Relaxed structures: F-43m InAs(110) on P3121 Te(10-10)

3 cells of InAs(110) on 3 of Te(10-10), with [1-1-2] along [1-21-3]; the film is strained by +3.8% and −2.3% in the plane and −0.9% along its normal. The learned potential PET-MAD placed the film on the substrate, for up to three pairs of terminations. DFT then relaxed up to 6 Å on each side of the interface, with the rest of the substrate held and the rest of the film rigid, and the same atoms of each slab alone.

The interface (33 As, 33 In and 54 Te atoms), relaxed in r2SCAN+rVV10:
120
Lattice="4.4666 5.9503 0 -8.9331 5.9503 0 0 0 60.48" pbc="T T F"
Te -6.184 5.838 7.575
Te -1.718 5.838 7.575
Te 2.749 5.838 7.575
Te 1.069 1.902 8.488
Te -3.398 7.852 8.488
Te 1.069 7.852 8.488
Te -1.65 3.876 9.6
Te 2.817 3.876 9.6
Te -1.65 9.826 9.6
Te -8.361 5.936 11.495
Te -3.894 5.936 11.495
Te 0.573 5.936 11.495
Te -1.185 1.983 12.509
Te -5.651 7.934 12.509
Te -1.185 7.934 12.509
Te -3.874 3.967 13.535
Te 0.592 3.967 13.535
Te -3.874 9.917 13.535
Te -6.107 5.95 15.351
Te -1.641 5.95 15.351
Te 2.826 5.95 15.351
Te 1.048 1.983 16.377
Te -3.418 7.934 16.377
Te 1.048 7.934 16.377
Te -1.641 3.967 17.403
Te 2.826 3.967 17.403
Te -1.641 9.917 17.403
Te -8.341 5.95 19.219
Te -3.874 5.95 19.219
Te 0.592 5.95 19.219
Te -1.185 1.983 20.245
Te -5.651 7.934 20.245
Te -1.185 7.934 20.245
Te -3.874 3.967 21.271
Te 0.592 3.967 21.271
Te -3.874 9.917 21.271
Te -6.107 5.95 23.087
Te -1.641 5.95 23.087
Te 2.826 5.95 23.087
Te 1.048 1.983 24.113
Te -3.418 7.934 24.113
Te 1.048 7.934 24.113
Te -1.595 3.964 25.114
Te 2.811 4.008 25.113
Te -1.677 9.93 25.161
Te -8.453 5.9 26.749
Te 0.6 6.154 27.138
Te -3.838 5.826 27.189
Te -1.334 1.881 27.77
Te -5.78 7.661 27.972
Te -1.268 8.004 28.373
Te 0.771 3.84 28.696
Te -4.152 9.835 28.944
Te -3.728 4.177 29.446
As -0.633 1.131 31.139
As -2.007 5.267 31.363
In -1.27 7.769 31.379
In 0.043 3.632 31.553
As -3.452 9.177 31.563
In -7.513 5.763 31.965
In 2.582 6.804 33.444
As 0.335 8.234 33.448
As 1.722 4.298 33.492
In -3.404 4.805 33.526
As -5.618 6.262 33.641
In -5.018 8.793 33.627
In -1.181 7.79 35.609
As -0.486 1.296 35.657
In 0.276 3.815 35.657
As -1.945 5.272 35.672
In -7.201 5.798 35.716
As -3.432 9.225 35.69
As 1.767 4.279 37.796
In -3.451 4.812 37.795
As -5.677 6.262 37.796
In 2.504 6.795 37.795
As 0.278 8.245 37.796
In -4.94 8.779 37.795
As -0.466 1.304 39.929
In 0.271 3.82 39.929
As -1.955 5.27 39.929
In -7.173 5.803 39.929
In -1.218 7.787 39.929
As -3.444 9.237 39.929
As 1.767 4.279 42.063
In -3.451 4.812 42.062
As -5.677 6.262 42.063
In 2.504 6.795 42.062
As 0.278 8.245 42.063
In -4.94 8.779 42.062
As -0.466 1.304 44.197
In 0.271 3.82 44.196
As -1.955 5.27 44.197
In -7.173 5.803 44.196
In -1.218 7.787 44.196
As -3.444 9.237 44.197
As 1.767 4.279 46.331
In -3.451 4.812 46.33
As -5.677 6.262 46.331
In 2.504 6.795 46.33
As 0.278 8.245 46.331
In -4.94 8.779 46.33
In 0.25 3.82 48.426
In -7.195 5.803 48.426
In -1.239 7.787 48.426
As -0.5 1.297 48.485
As -1.989 5.264 48.485
As -3.478 9.231 48.485
As 1.77 4.281 50.564
As -5.675 6.265 50.564
As 0.281 8.248 50.564
In -3.448 4.811 50.679
In 2.507 6.795 50.679
In -4.937 8.778 50.679
In -0.154 3.69 52.214
In -7.598 5.674 52.214
In -1.643 7.657 52.214
As -0.646 1.249 52.955
As -2.134 5.216 52.955
As -3.623 9.183 52.955

The strained slab of F-43m InAs(110) alone (33 As and 33 In atoms), relaxed in r2SCAN+rVV10:
66
Lattice="4.4666 5.9503 0 -8.9331 5.9503 0 0 0 35.84" pbc="T T F"
As -0.675 1.251 7.028
As -2.163 5.218 7.028
As -3.652 9.185 7.028
In -0.186 3.694 7.767
In -7.63 5.678 7.768
In -1.675 7.661 7.768
In -3.48 4.816 9.304
In 2.476 6.799 9.304
In -4.968 8.783 9.304
As 1.737 4.285 9.421
As -5.707 6.269 9.421
As 0.248 8.252 9.421
As -0.541 1.312 11.501
As -2.03 5.279 11.501
As -3.519 9.245 11.501
In 0.207 3.834 11.555
In -7.237 5.818 11.555
In -1.282 7.801 11.555
As 1.718 4.297 13.653
In -3.5 4.831 13.652
As -5.726 6.281 13.653
In 2.455 6.814 13.652
As 0.229 8.264 13.653
In -4.989 8.797 13.652
As -0.515 1.322 15.787
In 0.222 3.839 15.786
As -2.004 5.289 15.787
In -7.222 5.822 15.786
In -1.267 7.806 15.786
As -3.493 9.256 15.787
As 1.718 4.297 17.92
In -3.5 4.831 17.92
As -5.726 6.281 17.92
In 2.455 6.814 17.92
As 0.229 8.264 17.92
In -4.989 8.797 17.92
As -0.515 1.322 20.054
In 0.222 3.839 20.053
As -2.004 5.289 20.054
In -7.222 5.822 20.053
In -1.267 7.806 20.053
As -3.493 9.256 20.054
As 1.718 4.297 22.188
In -3.5 4.831 22.187
As -5.726 6.281 22.188
In 2.455 6.814 22.187
As 0.229 8.264 22.188
In -4.989 8.797 22.187
As -0.549 1.316 24.343
In 0.201 3.839 24.283
As -2.038 5.283 24.343
In -7.244 5.822 24.283
In -1.288 7.806 24.283
As -3.527 9.25 24.343
As 1.721 4.3 26.422
As -5.724 6.284 26.422
As 0.232 8.267 26.422
In -3.497 4.83 26.536
In 2.458 6.814 26.536
In -4.986 8.797 26.536
In -0.203 3.709 28.071
In -7.647 5.692 28.071
In -1.692 7.676 28.071
As -0.695 1.268 28.812
As -2.183 5.235 28.812
As -3.672 9.202 28.812
